Relaxed crystal structures

Ni2MnGe (Fm-3m), relaxed in r2SCAN+rVV10:
{"group": "Fm-3m", "cell": {"a": 5.747}, "sites": [["Ni", "8c", 0.25, 0.25, 0.25], ["Mn", "4a", 0, 0, 0], ["Ge", "4b", 0.5, 0.5, 0.5]]}

Mn2Ni3Ge (P63/mmc), relaxed in r2SCAN+rVV10:
{"group": "P6_3/mmc", "cell": {"a": 4.797, "c": 7.413}, "sites": [["Mn", "4f", "1/3", "2/3", 0.0671], ["Ge", "2a", 0, 0, 0], ["Ni", "6h", 0.8278, 0.6556, 0.25]]}

MnNi6Ge (Fm-3m), relaxed in r2SCAN+rVV10:
{"group": "Fm-3m", "cell": {"a": 7.061}, "sites": [["Ni", "24d", 0, 0.25, 0.25], ["Mn", "4a", 0, 0, 0], ["Ge", "4b", 0.5, 0.5, 0.5]]}

MnNi6Ge (P4/mmm), relaxed in r2SCAN+rVV10:
{"group": "P4/mmm", "cell": {"a": 4.992, "c": 3.534}, "sites": [["Mn", "1a", 0, 0, 0], ["Ge", "1c", 0.5, 0.5, 0], ["Ni", "2f", 0, 0.5, 0], ["Ni", "4k", 0.2505, 0.2505, 0.5]]}

Mn4Ni9Ge3 (Pm-3m), relaxed in r2SCAN+rVV10:
{"group": "Pm-3m", "cell": {"a": 5.72}, "sites": [["Ni", "1a", 0, 0, 0], ["Ni", "8g", 0.2515, 0.2515, 0.2515], ["Mn", "1b", 0.5, 0.5, 0.5], ["Mn", "3d", 0.5, 0, 0], ["Ge", "3c", 0, 0.5, 0.5]]}

Mn5Ni8Ge3 (Pm-3m), relaxed in r2SCAN+rVV10:
{"group": "Pm-3m", "cell": {"a": 5.772}, "sites": [["Mn", "1a", 0, 0, 0], ["Ni", "8g", 0.2517, 0.2517, 0.2517], ["Mn", "1b", 0.5, 0.5, 0.5], ["Mn", "3d", 0.5, 0, 0], ["Ge", "3c", 0, 0.5, 0.5]]}

MnNi4Ge (F-43m), relaxed in r2SCAN+rVV10:
{"group": "F-43m", "cell": {"a": 6.588}, "sites": [["Mn", "4a", 0, 0, 0], ["Ge", "4c", 0.25, 0.25, 0.25], ["Ni", "16e", 0.6247, 0.6247, 0.6247]]}

MnNi4Ge (C2/m), relaxed in r2SCAN+rVV10:
{"group": "C2/m", "cell": {"a": 4.273, "b": 7.649, "c": 5.192, "beta": 127.44}, "sites": [["Mn", "2a", 0, 0, 0], ["Ge", "2c", 0, 0, 0.5], ["Ni", "4g", 0, 0.3345, 0], ["Ni", "4h", 0, 0.3331, 0.5]]}

MnNiGe (P63/mmc), relaxed in r2SCAN+rVV10:
{"group": "P6_3/mmc", "cell": {"a": 4.054, "c": 5.413}, "sites": [["Mn", "2a", 0, 0, 0], ["Ni", "2d", "1/3", "2/3", 0.75], ["Ge", "2c", "1/3", "2/3", 0.25]]}
